Relaxed structures from a DFT study of the aqueous oxidation of the Si-Si bond of SiH2(OH)-Si(GeH3)3 (a cluster model of SiGe) by H2O2; 3 further explicit waters, multistep oxidation

They can include metastable forms and fragments. Learned potentials proposed many of the starting structures.

The reactants' complex (3 Ge, 20 H, 6 O and 2 Si atoms, singlet), relaxed in B3LYP-D4 in a continuum of water:
31
pbc="F F F"
O 0.979 -1.68 1.026
Si -0.515 -1.462 1.73
Si -1.744 0.236 0.685
Ge -4.011 0.129 1.446
Ge -0.853 2.394 1.235
Ge -1.725 -0.1 -1.685
O 2.89 -0.52 -2.294
O 3.97 -0.804 -1.381
O 1.879 1.877 -1.278
O 2.704 0.339 0.781
O 1.255 -2.5 -1.584
H 1.607 -0.907 0.999
H -0.361 -1.165 3.182
H -1.206 -2.768 1.589
H -4.841 1.266 0.812
H -4.085 0.283 2.981
H -4.666 -1.215 1.065
H -0.696 3.263 -0.031
H 0.53 2.275 1.909
H -1.794 3.135 2.209
H -0.392 0.35 -2.314
H -2.862 0.703 -2.353
H -1.928 -1.593 -2.025
H 2.242 -1.262 -2.102
H 3.646 -0.409 -0.531
H 0.919 1.935 -1.401
H 2.153 1.079 -1.786
H 2.327 1.057 0.211
H 3.101 0.772 1.552
H 0.386 -2.447 -2.011
H 1.092 -2.259 -0.64

The products' complex (3 Ge, 20 H, 6 O and 2 Si atoms, singlet), relaxed in B3LYP-D4 in a continuum of water:
31
pbc="F F F"
O 1.538 -1.085 2.004
Si 0.053 -1.617 1.556
Si -1.607 0.035 -0.492
Ge -3.715 -1.072 -0.218
Ge -1.617 2.121 0.697
Ge -1.196 0.437 -2.815
O 2.041 -0.774 -1.552
O -0.384 -0.95 0.107
O 2.046 1.851 -0.72
O 1.948 1.514 1.976
O 3.714 -1.78 0.421
H 1.69 -0.089 2.053
H 0.169 -3.079 1.392
H -0.978 -1.247 2.552
H -3.739 -2.415 -0.979
H -4.849 -0.181 -0.765
H -4 -1.361 1.272
H -3.025 2.753 0.656
H -0.623 3.13 0.083
H -1.225 1.904 2.175
H 0.018 1.363 -3.026
H -2.439 1.128 -3.416
H -0.951 -0.88 -3.58
H 2.711 -1.179 -0.953
H 1.191 -0.989 -1.125
H 2.057 0.927 -1.079
H 1.205 2.224 -1.026
H 1.96 1.696 0.999
H 1.163 1.976 2.31
H 2.996 -1.623 1.076
H 3.849 -2.74 0.418

An intermediate (3 Ge, 20 H, 6 O and 2 Si atoms, singlet), relaxed in B3LYP-D4 in a continuum of water:
31
pbc="F F F"
O -2.053 -0.981 -0.265
Si -0.44 -1.597 -0.092
Si 1.218 -0.561 1.265
Ge 3.048 0.587 0.238
Ge 0.111 0.99 2.715
Ge 2.153 -2.242 2.689
O -0.511 -0.654 -2.697
O 0.105 -0.396 -1.387
O -2.708 0.807 -3.51
O -0.357 2.243 -1.06
O -2.739 1.341 -0.986
H -2.674 -1.385 0.36
H -0.887 -2.45 1.119
H -0.068 -2.752 -0.966
H 2.599 1.871 -0.494
H 4.126 1.004 1.268
H 3.748 -0.314 -0.806
H -1.235 0.418 3.219
H 0.957 1.34 3.962
H -0.202 2.322 1.993
H 2.852 -3.356 1.874
H 3.21 -1.644 3.645
H 1.075 -2.922 3.563
H 0.268 -0.841 -3.25
H -0.048 1.302 -1.17
H -2.486 1.566 -4.072
H -1.859 0.325 -3.37
H 0.007 2.536 -0.21
H -2.872 1.22 -1.99
H -1.841 1.84 -0.93
H -2.497 0.382 -0.654

An intermediate (3 Ge, 20 H, 6 O and 2 Si atoms, singlet), relaxed in B3LYP-D4 in a continuum of water:
31
pbc="F F F"
O 2.38 1.228 -0.39
Si 1.205 -0.106 1.16
Si 0.157 -1.088 -0.701
Ge -1.35 -2.821 -0.023
Ge -1.068 0.427 -2.086
Ge 1.849 -2.109 -2.051
O 0.232 -0.983 2.331
O 0.655 -0.626 3.682
O -1.372 2.951 1.156
O -2.177 0.447 2.04
O 0.675 3.312 -0.646
H 2.655 0.887 -1.255
H 2.573 -0.582 1.46
H 0.94 1.279 1.588
H -2.569 -2.261 0.742
H -1.884 -3.564 -1.269
H -0.653 -3.859 0.881
H -1.839 -0.394 -3.145
H -2.095 1.247 -1.281
H -0.139 1.404 -2.835
H 1.218 -2.825 -3.264
H 2.843 -1.053 -2.585
H 2.651 -3.151 -1.242
H -2.701 -0.032 1.38
H 1.072 -1.453 3.984
H -1.651 2.044 1.431
H -2.186 3.381 0.853
H -1.409 -0.141 2.211
H 1.786 2.006 -0.572
H -0.077 3.145 -0.024
H 0.275 3.292 -1.529
